Relaxed structures from a DFT study of an adlayer of CO on Al-terminated Al3Ti(110)

They can include metastable forms and reference structures, such as a clean host or a free molecule. Learned potentials proposed many of the starting structures, and made any amorphous part.

A slab (Al66C24O24Ti18), relaxed in rev-vdW-DF2 with the first 48 atoms held:
132
Lattice="10.842 0 0 -2.7105 12.9145 0 0 0 25" pbc="T T F"
Al 1.355 2.152 6
Al 4.066 2.152 6
Al 6.776 2.152 6
Al 9.487 2.152 6
Al -1.355 6.457 6
Al 1.355 6.457 6
Al 4.066 6.457 6
Al 6.776 6.457 6
Al -1.355 10.762 6
Al 1.355 10.762 6
Al 4.066 10.762 6
Al 6.776 10.762 6
Al 0 0 7.355
Ti 2.711 0 7.355
Al 5.421 0 7.355
Ti 8.132 0 7.355
Ti 0 4.305 7.355
Al 2.71 4.305 7.355
Ti 5.421 4.305 7.355
Al 8.132 4.305 7.355
Al 0 8.61 7.355
Ti 2.711 8.61 7.355
Al 5.421 8.61 7.355
Ti 8.131 8.61 7.355
Al 1.355 2.152 8.71
Al 4.066 2.152 8.71
Al 6.776 2.152 8.71
Al 9.487 2.152 8.71
Al -1.355 6.457 8.71
Al 1.355 6.457 8.71
Al 4.066 6.457 8.71
Al 6.776 6.457 8.71
Al -1.355 10.762 8.71
Al 1.355 10.762 8.71
Al 4.066 10.762 8.71
Al 6.776 10.762 8.71
Ti 0 0 10.066
Al 2.711 0 10.066
Ti 5.421 0 10.066
Al 8.132 0 10.066
Al 0 4.305 10.066
Ti 2.71 4.305 10.066
Al 5.421 4.305 10.066
Ti 8.132 4.305 10.066
Ti 0 8.61 10.066
Al 2.711 8.61 10.066
Ti 5.421 8.61 10.066
Al 8.131 8.61 10.066
Al 4.072 2.207 11.343
Al 6.8 6.447 11.337
Al 4.059 6.493 11.344
Al 9.492 2.18 11.378
Al 9.483 6.413 11.361
Al 1.334 6.506 11.39
Al 4.064 10.729 11.424
Al 6.753 10.727 11.406
Al 1.404 2.168 11.463
Al 6.791 2.151 11.534
Al 1.367 10.78 11.458
Al -1.429 10.771 11.687
Al 5.386 0.177 12.74
Al 10.776 0.295 12.74
Al 8.12 4.212 12.738
Ti 5.413 4.403 12.652
Al 2.834 4.478 12.75
Al 5.474 8.541 12.71
Ti -0.039 12.881 12.676
Al -0.016 8.622 12.8
Ti 5.449 12.837 12.839
Ti 8.114 8.419 12.985
Ti 0.211 4.191 13.065
Ti 2.832 8.721 13.198
C -1.569 11.875 13.547
C 3.871 0.842 14.048
C 9.4 3.499 14.086
Al 6.789 6.219 14.065
Al 9.513 6.283 14.079
Al 4.104 6.546 14.126
Al 7.652 10.858 14.103
Al 2.191 2.216 14.217
Al 1.373 6.382 14.167
Al 4.691 10.655 14.172
C 1.238 9.287 14.266
C 3.69 12.393 14.332
C 9.21 0.244 14.413
C 4.253 3.857 14.385
C 5.634 3.829 14.522
Al 7.588 1.837 14.58
C 6.933 8.533 14.608
C -1.65 8.64 14.665
O 0.821 12.411 14.768
C 0.635 3.98 14.926
Al 2.143 11.165 14.886
C 3.43 8.664 15.102
O 9.084 2.827 15.279
O 3.504 3.125 15.284
O 6.444 0.544 15.405
O 6.201 2.961 15.431
O 0.888 9.9 15.373
Al -0.941 12.349 15.381
O 1.341 1.243 15.504
O 9.721 0.397 15.621
Al 4.866 1.621 15.574
O 6.503 8.571 15.741
O -1.321 8.749 15.803
Al -0.228 1.956 16.007
C 3.932 5.92 16.021
C 9.416 5.873 16.023
O 0.553 3.677 16.149
C 6.692 5.964 16.063
C 1.202 6.84 16.093
C 5.243 10.854 16.116
C 8.257 11.066 16.235
O 3.589 8.615 16.283
C 2.409 11.313 17.012
O 3.847 5.521 17.097
O 9.449 5.541 17.125
O 6.654 5.719 17.185
O 1.135 7.165 17.192
O 5.4 11.226 17.186
O 8.016 10.767 17.336
C 4.143 0.973 17.392
C -0.262 12.336 17.352
C 10.462 1.495 18.033
O 2.646 11.04 18.095
C 7.488 2.541 18.193
O -0.517 11.993 18.434
O 4.26 1.226 18.528
O 6.913 3.09 19
O 10.368 1.112 19.097
C 1.873 3.54 19.09
O 2.52 4.291 19.637
